Relaxed surfaces of NiGa3Cu4Te8 (P-4)

Miller indices refer to the conventional cell with roughly a = 6.0 Å, c = 11.9 Å. A slab's termination, or an adsorbate's site, needn't be the most stable one. Unless it was free, the lattice is the bulk crystal's, which may come from another functional.

A (112) slab (24 Cu, 18 Ga, 6 Ni and 48 Te atoms), relaxed in r2SCAN with the first 32 atoms held:
96
Lattice="14.6215 0 0 0.0137 16.874 0 0 0 22.1228" pbc="T T F"
Te 9.685 0.054 10.577
Te 9.672 4.143 10.6
Te 2.485 4.161 10.61
Te 6.196 6.28 10.633
Te 13.409 6.371 10.585
Te 9.692 8.491 10.577
Te 2.492 12.598 10.61
Te 9.678 12.58 10.6
Te 6.203 14.717 10.633
Te 13.416 14.808 10.585
Te 2.424 0.035 10.691
Te 13.354 2.044 10.658
Te 6.122 2.135 10.734
Te 2.431 8.472 10.691
Te 13.361 10.481 10.658
Te 6.128 10.572 10.734
Ga 10.896 6.316 11.448
Ga 10.903 14.753 11.448
Cu 3.686 2.097 11.521
Cu 10.936 2.097 11.478
Ni 7.326 4.207 11.509
Ga 14.619 4.207 11.496
Ga 3.725 6.316 11.546
Cu 0.006 8.425 11.5
Cu 7.305 8.425 11.492
Cu 3.693 10.534 11.521
Cu 10.942 10.534 11.478
Ni 7.333 12.644 11.509
Ga 14.626 12.644 11.496
Ga 3.731 14.753 11.546
Cu 0.013 16.862 11.5
Cu 7.312 16.862 11.492
Te 1.234 2.173 7.043
Te 1.241 10.61 7.043
Te 12.16 4.268 7.056
Te 1.195 6.318 7.065
Te 4.902 8.419 7.06
Te 12.167 12.705 7.056
Te 1.202 14.755 7.065
Te 4.908 16.856 7.06
Te 4.872 4.304 7.184
Te 4.879 12.741 7.184
Te 8.597 2.061 7.252
Te 12.07 8.363 7.277
Te 8.604 10.498 7.252
Te 12.077 16.8 7.277
Te 8.577 6.335 7.551
Te 8.584 14.772 7.551
Ga 6.058 2.135 8.042
Ga 13.37 2.15 7.974
Cu 9.814 4.185 8.033
Cu 2.431 4.267 8.002
Cu 13.445 6.296 7.994
Ga 2.411 8.432 7.985
Ga 6.065 10.572 8.042
Ga 13.377 10.587 7.974
Cu 9.821 12.622 8.033
Cu 2.438 12.704 8.002
Cu 13.451 14.733 7.994
Ga 2.418 16.869 7.985
Cu 6.089 6.364 8.071
Ni 9.708 8.432 8.094
Cu 6.095 14.801 8.071
Ni 9.714 16.869 8.094
Ni 4.975 0.402 12.815
Ni 4.981 8.839 12.815
Ga 8.359 2.625 13.245
Ga 8.365 11.062 13.245
Cu 8.45 6.885 13.465
Cu 8.457 15.322 13.465
Cu 4.744 4.503 13.795
Cu 4.751 12.94 13.795
Te 10.851 2.251 14.008
Te 10.858 10.688 14.008
Te 14.359 0.142 14.115
Te 7.146 0.466 14.138
Te 7.206 4.777 14.088
Cu 1.302 6.644 14.121
Te 10.894 6.559 14.072
Te 3.789 6.801 14.125
Te 14.366 8.579 14.115
Te 7.153 8.903 14.138
Te 7.213 13.214 14.088
Te 10.901 14.996 14.072
Cu 1.309 15.081 14.121
Te 3.796 15.238 14.125
Ga 1.264 2.171 14.172
Cu 12.093 4.38 14.196
Te 14.62 4.468 14.192
Ga 1.271 10.608 14.172
Cu 12.1 12.817 14.196
Te 14.627 12.905 14.192
Te 3.818 2.237 14.255
Te 3.824 10.674 14.255
Ga 11.876 0.226 15.733
Ga 11.883 8.663 15.733
